Relaxed surfaces of TeZnPb2O6 (R-3)

Miller indices refer to the conventional cell with roughly a = 5.7 Å, c = 13.8 Å. A slab's termination, or an adsorbate's site, needn't be the most stable one. Unless it was free, the lattice is the bulk crystal's, which may come from another functional.

A (01-12) slab with H added as an adsorbate (1 H, 12 O, 4 Pb, 2 Te and 2 Zn atoms), relaxed in r2SCAN with the first 12 atoms held:
21
Lattice="5.6427 0 0 0 5.6947 0 0 0 22.3991" pbc="T T F"
O 0.156 0.186 5.993
Pb 2.541 5.571 6.109
O 1.437 4.234 7.644
Te 0.052 5.689 7.837
O 1.753 1.154 7.919
O 4.135 4.52 7.854
Zn 2.923 2.838 8.138
O 4.495 1.461 8.214
O 0.242 5.449 9.755
Pb 2.967 0.006 9.856
Pb 0.116 2.842 10.043
O 2.841 3.093 10.144
O 4.291 1.372 11.822
Zn 0.169 5.687 11.853
O 1.303 1.645 12.053
Te 2.998 2.842 12.101
O 4.614 4.078 12.184
O 1.59 4.336 12.476
Pb 0.305 2.941 13.753
O 2.97 2.479 14.236
H 3.036 1.516 14.31

A (01-12) slab (12 O, 4 Pb, 2 Te and 2 Zn atoms), relaxed in r2SCAN with the first 12 atoms held:
20
Lattice="5.6427 0 0 0 5.6947 0 0 0 22.3991" pbc="T T F"
O 0.156 0.186 5.993
Pb 2.541 5.571 6.109
O 1.437 4.234 7.644
Te 0.052 5.689 7.837
O 1.753 1.154 7.919
O 4.135 4.52 7.854
Zn 2.923 2.838 8.138
O 4.495 1.461 8.214
O 0.242 5.449 9.755
Pb 2.967 0.006 9.856
Pb 0.116 2.842 10.043
O 2.841 3.093 10.144
O 4.228 1.388 11.688
Zn 0.16 0.013 11.761
O 1.328 1.695 11.981
Te 3.03 2.856 12.063
O 4.587 4.026 12.05
O 1.642 4.307 12.255
Pb 0.54 2.97 13.788
O 2.924 2.66 13.906

A (01-12) slab with H added as an adsorbate (1 H, 12 O, 4 Pb, 2 Te and 2 Zn atoms, net moment 1 μB), relaxed in HSE06+D4 with the first 12 atoms held:
21
Lattice="5.6427 0 0 0 5.6947 0 0 0 22.3991" pbc="T T F"
O 0.156 0.186 5.993
Pb 2.541 5.571 6.109
O 1.437 4.234 7.644
Te 0.052 5.689 7.837
O 1.753 1.154 7.919
O 4.135 4.52 7.854
Zn 2.923 2.838 8.138
O 4.495 1.461 8.214
O 0.242 5.449 9.755
Pb 2.967 0.006 9.856
Pb 0.116 2.842 10.043
O 2.841 3.093 10.144
O 4.189 1.314 11.714
Zn 0.196 0.018 11.813
O 1.249 1.737 12.042
Te 3.032 2.831 12.062
O 4.687 3.994 12.092
O 1.648 4.43 12.515
Pb 0.407 3.06 13.764
H 3.043 1.454 14.248
O 3.002 2.417 14.197

A (01-12) slab (12 O, 4 Pb, 2 Te and 2 Zn atoms), relaxed in HSE06+D4 with the first 12 atoms held:
20
Lattice="5.6427 0 0 0 5.6947 0 0 0 22.3991" pbc="T T F"
O 0.156 0.186 5.993
Pb 2.541 5.571 6.109
O 1.437 4.234 7.644
Te 0.052 5.689 7.837
O 1.753 1.154 7.919
O 4.135 4.52 7.854
Zn 2.923 2.838 8.138
O 4.495 1.461 8.214
O 0.242 5.449 9.755
Pb 2.967 0.006 9.856
Pb 0.116 2.842 10.043
O 2.841 3.093 10.144
Zn 0.158 0.01 11.747
O 4.229 1.403 11.669
O 1.351 1.691 11.953
Te 3.032 2.856 12.037
O 4.566 4.028 12.022
O 1.644 4.285 12.231
Pb 0.567 2.954 13.759
O 2.918 2.656 13.871

A (01-12) slab with H added as an adsorbate (1 H, 12 O, 4 Pb, 2 Te and 2 Zn atoms), relaxed in HSE06+D4 with the first 12 atoms held:
21
Lattice="5.6427 0 0 0 5.6947 0 0 0 22.3991" pbc="T T F"
O 0.156 0.186 5.993
Pb 2.541 5.571 6.109
O 1.437 4.234 7.644
Te 0.052 5.689 7.837
O 1.753 1.154 7.919
O 4.135 4.52 7.854
Zn 2.923 2.838 8.138
O 4.495 1.461 8.214
O 0.242 5.449 9.755
Pb 2.967 0.006 9.856
Pb 0.116 2.842 10.043
O 2.841 3.093 10.144
O 4.291 1.392 11.799
Zn 0.167 5.691 11.837
O 1.324 1.647 12.034
Te 2.996 2.841 12.079
O 4.596 4.076 12.17
O 1.589 4.314 12.445
Pb 0.298 2.946 13.711
O 3.003 2.468 14.19
H 3.046 1.508 14.268
